Relaxed structures: Sn3Nb on amorphous Al2O3

The learned potential PET-MAD made the oxide and the electrode by melting and quenching. DFT then relaxed the atoms toward forces of 0.1 eV/Å.

A periodic stack of oxide and electrode (Al58Nb12O87Sn37), relaxed in r2SCAN:
194
Lattice="10.5 0 0 0 10.5 0 0 0 28.2868" pbc="T T T"
O 2.779 4.836 0.011
Al 2.969 6.678 0.019
O 6.316 4.4 0.151
O 9.181 5.316 0.202
Al 0.44 1.284 0.288
O 6.629 6.878 0.313
Al 5.89 2.698 0.426
O 4.107 2.274 0.577
O 1.847 0.147 0.732
Al 3.668 0.507 0.752
Al 2.756 3.373 0.922
O 1.205 6.885 0.863
Al 1.265 8.735 0.937
Al 5.78 8.387 1.04
Al 7.588 5.565 1.072
O 9.897 9.038 1.146
Al 10.284 6.063 1.376
O 4.157 7.375 1.373
O 5.047 10.209 1.547
O 10.267 1.916 1.801
O 6.315 2.223 2.054
O 8.867 6.878 2.148
O 8.16 0.018 2.395
O 6.72 8.397 2.513
Al 6.415 0.483 2.587
O 2.364 3.139 2.618
O 0.336 4.904 2.556
O 2.053 8.655 2.579
Al 8.572 8.739 2.592
O 7.456 4.875 2.669
Al 0.572 3.177 2.783
Al 3.362 7.381 3.018
Al 9.298 1.191 3.26
Al 6.706 3.455 3.472
O 2.762 5.787 3.561
Al 8.16 6.248 3.762
O 7.906 2.16 3.931
O 4.947 3.71 4.01
Al 1.181 9.196 4.009
Al 3.129 3.965 4.121
O 10.265 10.263 4.077
O 10.409 2.386 4.162
Al 0.915 5.75 4.181
O 6.002 10.338 4.156
O 8.476 8.126 4.294
Al 6.165 8.425 4.287
O 4.299 8.16 4.367
O 6.504 6.62 4.52
O 9.598 5.654 4.648
O 0.994 7.534 4.69
O 1.489 4.234 5.018
O 2.282 10.066 5.056
O 7.21 4.118 5.237
O 3.407 2.54 5.559
Al 0.446 2.944 5.73
Al 7.984 2.504 5.752
Al 5.056 3.249 5.832
Al 3.49 8.939 5.789
Al 10.127 0.129 5.939
Al 6.046 0.173 5.9
Al 6.471 5.582 5.958
O 8.615 0.889 6.128
Al 8.324 8.176 6.092
O 6.734 8.982 6.092
Al 2.777 0.987 6.187
O 6.222 1.928 6.169
O 0.942 1.34 6.35
Al 9.392 5.35 6.404
O 4.335 10.39 6.394
O 9.455 3.559 6.477
Al 0.863 7.651 6.538
O 9.965 8.908 6.548
O 5.106 4.794 6.647
O 7.961 6.443 6.672
O 2.486 8.108 6.916
O 0.226 6.171 7.096
Sn 2.716 1.315 9.141
Sn 7.255 2.657 9.502
Sn 2.65 7.263 9.672
Sn 2.092 4.112 9.869
Sn 8.946 0.515 10.335
Sn 7.192 8.457 10.274
Sn 4.356 9.744 10.357
Sn 5.196 6.135 10.47
Sn 10.129 7.224 10.492
Sn 8.049 5.181 10.697
Sn 4.779 3.047 10.989
Sn 1.251 0.282 11.514
Sn 10.336 3.412 11.531
Nb 6.453 0.644 11.882
Sn 2.732 6.75 12.596
Nb 7.728 2.799 12.707
Sn 3.772 0.465 13.119
Sn 2.559 3.813 13.064
Sn 7.614 8.359 13.23
Nb 9.316 0.617 13.311
Sn 0.163 8.245 13.279
Sn 6.165 5.373 13.357
Nb 9.044 5.712 13.468
Nb 5.229 2.739 14.134
Sn 4.804 8.133 14.172
Nb 0.016 2.884 14.374
Nb 6.441 0.139 14.49
Sn 1.012 0.305 15.265
Nb 2.219 7.89 15.331
Sn 7.871 3.901 15.492
Sn 0.912 5.328 15.454
Nb 2.821 2.587 15.658
Nb 9.133 9.116 15.66
Sn 4.056 5.31 15.826
Nb 8.596 1.226 15.933
Nb 3.706 10.188 15.86
Sn 8.065 6.576 16.616
Sn 5.511 1.887 16.936
Sn 6.461 9.399 17.187
Sn 0.234 2.95 17.365
Sn 0.394 7.528 17.734
Sn 3.331 8.294 18.018
Sn 5.53 6.296 18.202
Sn 10.112 10.469 18.191
Sn 2.615 0.838 18.357
Sn 3.175 3.749 18.454
Sn 9.59 5.139 18.867
Sn 7.488 0.963 19.062
Sn 6.803 3.847 19.427
O 3.659 9.402 21.05
O 0.442 3.256 21.176
O 6.62 7.681 21.315
O 6.258 4.191 21.538
O 1.911 5.889 21.548
O 0.756 0.08 21.562
Al 5.016 8.518 21.684
Al 0.118 1.734 21.858
O 9.739 8.046 21.929
O 4.507 6.767 21.966
Al 2.316 9.908 21.993
O 9.049 1.01 22.098
Al 6.065 5.89 22.118
Al 0.727 7.086 22.127
Al 1.078 4.43 22.221
Al 7.993 7.801 22.385
Al 9.709 9.88 22.518
Al 3.395 5.616 22.688
O 1.843 8.313 22.758
O 6.859 1.542 22.991
O 5.363 9.664 23.035
Al 6.025 3.112 23.11
O 2.57 4.017 23.07
O 7.456 6.328 23.239
O 8.069 9.315 23.244
O 0.206 5.704 23.275
O 2.591 0.471 23.463
Al 8.548 2.021 23.615
O 5.039 4.84 23.567
O 0.013 2.182 23.667
O 4.602 2.088 23.884
Al 6.878 10.488 23.862
O 7.651 3.637 23.966
Al 4.301 0.162 24.107
O 0.025 10.038 24.093
O 3.21 6.435 24.314
Al 3.252 3.047 24.372
Al 2.436 7.975 24.372
Al 1.117 0.986 24.566
Al 7.601 5.254 24.642
Al 0.191 6.027 24.999
O 8.227 0.962 25.063
O 3.411 9.203 25.114
O 0.884 7.641 25.21
O 5.748 0.005 25.288
Al 4.467 5.568 25.272
O 2.002 2.333 25.412
O 9.032 5.747 25.554
Al 10.492 9.176 25.61
O 3.592 4.117 25.771
O 6.247 5.551 25.775
O 1.219 10.402 26.188
O 0.761 4.894 26.273
Al 8.293 1.649 26.675
O 8.919 3.189 26.728
Al 2.069 3.729 26.678
O 9.269 8.685 26.659
Al 2.755 9.665 26.676
Al 9.572 4.694 26.899
Al 5.871 0.05 27.012
O 4.253 6.469 26.97
O 4.125 0.007 27.399
O 6.618 1.62 27.471
Al 5.81 5.826 27.463
O 9.397 0.707 27.774
O 2.381 8.378 27.783
O 6.882 9.453 28.049
O 1.462 2.701 28.102
Al 8.768 9.527 28.05

A periodic stack of oxide and electrode (Al58Nb12O87Sn37), relaxed in r2SCAN:
194
Lattice="10.5 0 0 0 10.5 0 0 0 28.0499" pbc="T T T"
O 7.155 4.08 0.05
Al 5.466 4.182 0.244
O 10.396 7.478 0.189
Al 5.934 8.649 0.294
O 5.963 10.369 0.317
O 7.685 8.254 0.685
O 0.667 1.761 0.782
Al 2.769 5.446 0.827
Al 5.928 1.399 1.049
Al 0.952 3.502 0.987
O 4.528 8.17 1.211
O 0.448 9.728 1.215
Al 8.197 3.608 1.354
O 7.653 1.844 1.59
O 2.583 3.855 1.768
O 9.966 4.01 1.794
O 1.879 6.694 1.77
Al 0.468 7.987 1.852
O 5.181 4.388 2.027
Al 0.811 0.649 2.244
O 4.766 1.632 2.419
Al 7.92 7.838 2.382
O 7.859 4.873 2.546
O 9.487 7.042 2.568
Al 3.986 3.245 2.752
O 6.348 7.1 2.791
Al 4.7 7.808 2.887
O 2.345 0.679 2.96
Al 8.184 0.721 2.98
Al 6.281 5.336 3.037
Al 9.623 5.276 3.172
O 7.957 9.382 3.24
O 9.937 0.943 3.368
Al 3.957 0.417 3.477
Al 2.007 6.729 3.527
O 1.175 8.343 3.56
O 3.742 6.531 3.743
O 4.568 9.244 3.931
O 7.079 1.289 4.123
O 0.747 5.643 4.09
O 4.025 3.663 4.434
O 9.011 4.655 4.737
O 6.092 5.309 4.753
Al 8.025 8.92 5.049
O 4.107 1.04 5.106
Al 0.659 8.915 5.203
Al 10.236 0.973 5.254
O 8.047 7.234 5.287
O 0.47 2.607 5.427
O 9.559 9.689 5.389
Al 4.34 5.476 5.471
Al 7.676 5.572 5.516
O 1.316 0.023 5.644
Al 4.98 8.991 5.734
Al 7.119 1.069 5.809
Al 4.44 2.703 5.89
Al 0.908 5.863 5.903
O 6.646 9.74 5.865
O 2.529 5.099 6.002
O 8.779 1.751 6.119
Al 9.4 3.514 6.085
O 4.634 7.263 6.165
O 1.054 7.549 6.166
Al 2.851 0.564 6.279
Al 1.671 3.508 6.368
O 5.991 2.104 6.636
O 2.869 2.291 6.825
O 4.888 4.305 6.799
O 7.842 4.39 6.848
O 0.229 4.543 6.885
O 3.722 9.627 6.852
Al 6.375 3.645 7.471
Sn 3.307 7.696 7.896
Sn 0.042 1.03 9.275
Sn 7.606 10.42 9.427
Sn 6.981 3.067 9.967
Sn 8.23 7.491 9.956
Sn 2.627 2.27 10.448
Sn 5.037 8.011 10.425
Sn 9.945 3.681 10.451
Sn 0.691 6.935 10.464
Sn 2.267 9.55 10.63
Sn 4.523 4.829 10.766
Sn 5.361 0.934 11.286
Nb 9.896 9.63 11.503
Nb 8.513 1.463 11.943
Nb 7.217 9.233 12.195
Sn 6.985 6.217 12.433
Sn 1.771 5.241 12.68
Nb 6.57 3.422 12.754
Sn 0.849 2.177 13.055
Nb 3.799 2.946 13.14
Nb 9.395 4.645 13.161
Sn 9.643 7.466 13.503
Sn 4.692 8.503 13.546
Sn 1.706 9.512 13.562
Nb 4.394 5.46 13.681
Nb 6.411 0.64 13.965
Nb 9.561 10.364 14.091
Sn 8.422 2.498 14.767
Sn 3.704 0.777 14.974
Nb 7.412 5.212 15.18
Sn 2.166 6.945 15.248
Sn 7.437 8.646 15.32
Nb 2.636 3.776 15.425
Nb 5.612 3.077 15.515
Sn 10.383 5.008 15.792
Sn 0.555 1.671 16.101
Sn 4.826 5.893 16.46
Sn 10.186 9.365 16.96
Sn 6.457 0.727 17.099
Sn 8.769 6.845 17.615
Sn 2.902 0.762 17.774
Sn 5.05 8.692 17.752
Sn 7.275 3.782 17.861
Sn 2.16 8.02 18.01
Sn 3.992 3.519 18.201
Sn 1.356 4.887 18.315
Sn 9.813 2.698 18.762
Sn 8.553 0.019 18.978
Sn 6.32 6.31 19.113
O 9.263 2.945 21.064
O 1.883 4.928 21.053
O 5.434 10.14 21.073
Al 2.13 6.585 21.355
O 3.708 7.403 21.402
O 0.593 7.57 21.381
O 6.248 2.704 21.538
Al 7.821 3.689 21.546
O 1.187 2.115 21.735
O 8.025 5.568 21.65
Al 4.298 9.046 21.744
O 2.691 9.969 21.8
Al 6.35 0.851 21.893
Al 9.302 6.907 21.92
O 10.376 10.426 21.991
Al 9.957 1.724 22.131
O 3.546 2.636 22.138
Al 1.987 3.628 22.13
Al 1.085 9.18 22.055
O 8.401 8.324 22.179
O 8.059 0.845 22.349
Al 2.521 1.14 22.396
Al 5.023 3.488 22.561
O 5.224 5.321 22.689
Al 8.852 9.847 22.757
Al 6.968 5.514 23.123
O 2.333 6.466 23.194
Al 4.094 6.725 23.294
O 7.553 3.832 23.373
O 4.753 8.442 23.448
O 5.553 0.641 23.516
O 9.894 6.367 23.491
O 10.058 2.428 23.829
O 1.048 8.776 23.793
O 2.009 3.786 23.946
O 1.891 0.868 24.047
Al 0.944 7.032 24.065
O 4.95 3.273 24.379
O 7.288 6.459 24.489
O 9.351 10.098 24.464
Al 8.627 3.109 24.644
Al 5.808 1.787 24.839
Al 5.044 9.73 24.796
Al 1.219 2.366 24.88
Al 0.633 10.219 24.882
Al 3.442 4.088 25.024
O 3.985 5.845 25.083
Al 9.208 6.073 25.179
O 7.546 1.756 25.324
O 6.804 9.435 25.347
O 9.072 4.424 25.627
O 0.508 6.421 25.63
Al 8.206 0.092 25.715
Al 7.029 7.698 25.669
O 4.758 0.787 25.815
O 3.967 8.719 25.881
O 0.406 1.284 26.039
O 2.767 2.838 26.116
O 8.669 7.5 26.219
O 0.998 9.364 26.415
Al 4.174 6.848 26.587
O 5.852 7.423 26.946
Al 3.692 1.556 26.992
Al 2.649 9.109 26.962
O 9.096 10.189 27.205
Al 0.955 6.503 27.272
O 2.565 7.291 27.334
Al 0.563 0.336 27.577
O 2.66 0.269 27.617
Al 9.082 8.466 27.634
O 4.213 5.354 27.787
O 1.33 4.89 27.917
O 4.919 2.485 27.979

A periodic stack of oxide and electrode (Al58Nb12O87Sn37), relaxed in r2SCAN:
194
Lattice="10.5 0 0 0 10.5 0 0 0 28.9065" pbc="T T T"
O 7.872 10.073 0.077
O 5.554 8.001 0.326
O 4.98 0.427 0.482
O 4.698 3.267 0.484
Al 9.132 5.817 0.475
Al 1.936 5.946 0.453
Al 3.791 1.806 0.608
Al 4.298 9.265 0.63
O 8.458 4.118 0.842
Al 9.692 10.043 0.763
Al 6.419 3.738 0.883
O 1.044 9.921 0.914
Al 6.697 0.474 0.997
O 9.912 1.347 1.01
O 7.176 2.119 0.994
O 0.27 5.521 0.976
O 8.062 6.981 1.022
O 2.211 7.581 1.095
Al 1.248 1.092 1.457
Al 6.481 6.974 1.584
O 5.745 5.321 1.66
Al 8.864 2.599 1.892
O 2.868 1.869 2.136
O 2.41 5.011 2.064
O 3.818 9.446 2.324
O 9.287 9.371 2.317
Al 4.111 5.241 2.49
Al 0.677 4.799 2.602
O 6.597 10.23 2.646
O 0.012 3.14 2.698
Al 2.722 8.052 2.708
O 0.82 0.63 3.231
O 4.065 6.895 3.157
O 6.721 7.677 3.231
Al 7.861 9.092 3.326
O 7.896 2.591 3.36
Al 4.986 10.213 3.54
Al 0.054 9.556 3.581
Al 3.508 2.546 3.664
O 4.438 4.077 3.766
O 1.382 8.372 3.802
O 4.928 1.462 3.927
O 10.463 5.577 3.923
Al 0.54 2.146 4.11
Al 5.303 7.476 4.357
Al 6.674 2.053 4.46
O 2.034 3.043 4.534
O 9.095 9.165 4.641
O 4.876 9.06 4.782
O 7.301 0.778 5.421
O 5.679 6.15 5.447
O 10.274 1.395 5.481
Al 4.998 4.486 5.496
O 2.223 6.293 5.526
Al 10.034 5.651 5.584
Al 1.445 7.846 5.609
O 6.361 3.37 5.653
Al 2.157 4.56 5.811
O 8.372 5.279 6.036
O 10.302 7.326 6.181
O 1.474 9.495 6.205
Al 8.703 1.088 6.314
O 3.665 4.091 6.449
O 0.479 4.317 6.407
Al 9.073 8.626 6.351
Al 7.04 6.37 6.642
O 7.555 7.962 6.74
Al 0.638 0.349 6.835
Al 7.553 3.911 6.862
O 9.449 10.185 7.148
O 8.712 2.657 7.253
Al 10.457 3.164 7.709
O 0.913 1.726 7.842
O 6.642 5.097 7.832
Sn 3.878 7.987 8.751
Sn 10.473 4.872 9.843
Sn 5.948 5.939 9.909
Sn 3.212 5.186 10.074
Sn 7.202 9.555 10.166
Sn 1.203 7.612 10.256
Sn 10.136 10.375 10.611
Sn 2.034 1.663 10.766
Sn 4.098 9.908 10.884
Sn 8.525 6.688 11.109
Sn 9.496 2.694 11.505
Sn 6.38 1.53 11.944
Nb 1.647 4.159 12.275
Sn 6.975 4.664 13.039
Sn 6.328 8.965 13.021
Sn 4.02 5.56 13.062
Sn 2.162 9.568 13.12
Sn 0.802 6.758 13.204
Sn 3.647 2.285 13.361
Sn 9.516 9.565 13.451
Nb 0.592 1.489 13.829
Nb 9.82 4.243 14.014
Nb 8.537 6.983 14.11
Sn 8.239 1.978 14.493
Nb 5.941 6.689 14.885
Nb 5.704 0.852 15.031
Sn 3.967 8.824 15.202
Sn 1.858 3.855 15.278
Nb 2.506 0.957 15.769
Nb 7.092 4.221 16.041
Nb 4.545 2.949 16.164
Sn 7.326 9.143 16.195
Sn 10.149 10.468 16.362
Sn 9.579 5.839 16.457
Nb 9.996 2.891 16.605
Sn 4.088 5.747 16.759
Nb 7.38 1.452 17.186
Sn 2.013 8.95 17.477
Sn 4.598 0.344 17.697
Sn 6.79 6.733 17.971
Sn 1.925 2.145 18.489
Nb 8.616 4.63 18.727
Sn 6.053 3.491 18.84
Sn 8.155 9.743 19.209
Sn 9.482 2.008 19.316
Sn 3.935 7.478 19.345
Sn 3.406 4.515 19.395
Sn 5.915 0.854 20.248
Sn 2.879 0.034 20.374
O 9.246 5.572 20.448
Al 9.889 4.165 21.479
Al 9.911 6.87 21.535
O 0.481 8.227 21.695
O 0.333 2.725 22.081
O 3.056 4.059 22.233
O 0.427 5.476 22.166
O 8.765 0.458 22.446
O 8.521 7.637 22.407
O 6.249 5.774 22.536
O 2.371 0.966 22.565
O 8.527 3.665 22.667
Al 4.667 4.818 22.739
Al 2.059 2.675 22.808
Al 9.381 1.992 22.865
Al 8.919 9.35 23.032
Al 1.883 5.36 23.198
Al 1.218 8.528 23.215
O 3.595 6.069 23.387
Al 7.02 7.261 23.443
Al 7.231 4.585 23.461
O 2.859 9.131 23.598
O 5.708 3.672 23.764
Al 3.331 0.457 23.969
O 5.419 8.013 23.97
O 1.395 6.95 24.113
Al 3.703 7.64 24.123
O 10.461 9.463 24.055
O 5.112 0.424 24.198
O 1.413 3.807 24.168
O 7.61 9.004 24.206
O 3.457 2.345 24.318
O 9.607 2.039 24.631
O 7.686 5.947 24.63
Al 6.037 9.533 24.743
Al 5.248 2.301 24.924
Al 10.477 3.361 25.524
Al 2.724 3.507 25.533
O 6.788 1.809 25.635
O 10.135 5.11 25.587
Al 0.894 6.377 25.789
Al 10.28 9.354 25.792
O 3.1 0.332 25.871
Al 8.433 1.48 25.904
O 2.393 5.261 25.903
O 10.019 7.607 25.948
O 3.31 7.789 25.859
Al 8.736 6.343 26.075
O 1.386 2.548 26.337
O 4.333 3.332 26.388
O 8.846 10.267 26.384
O 5.472 9.164 26.495
Al 3.692 9.351 26.553
O 9.141 2.789 26.911
O 1.004 9.928 26.93
Al 1.863 0.992 27.009
Al 3.22 6.366 26.997
O 7.589 7.652 26.98
O 5.028 6.167 27.074
Al 5.909 7.626 27.416
O 1.543 6.966 27.634
O 8.865 5.51 27.668
Al 8.419 9.034 27.672
Al 4.776 4.36 27.78
Al 8.255 3.887 27.891
O 6.543 4.125 28.028
O 3.184 9.151 28.205
O 3.262 5.234 28.431
Al 1.329 8.679 28.514
O 9.927 8.663 28.494
O 2.296 1.44 28.671
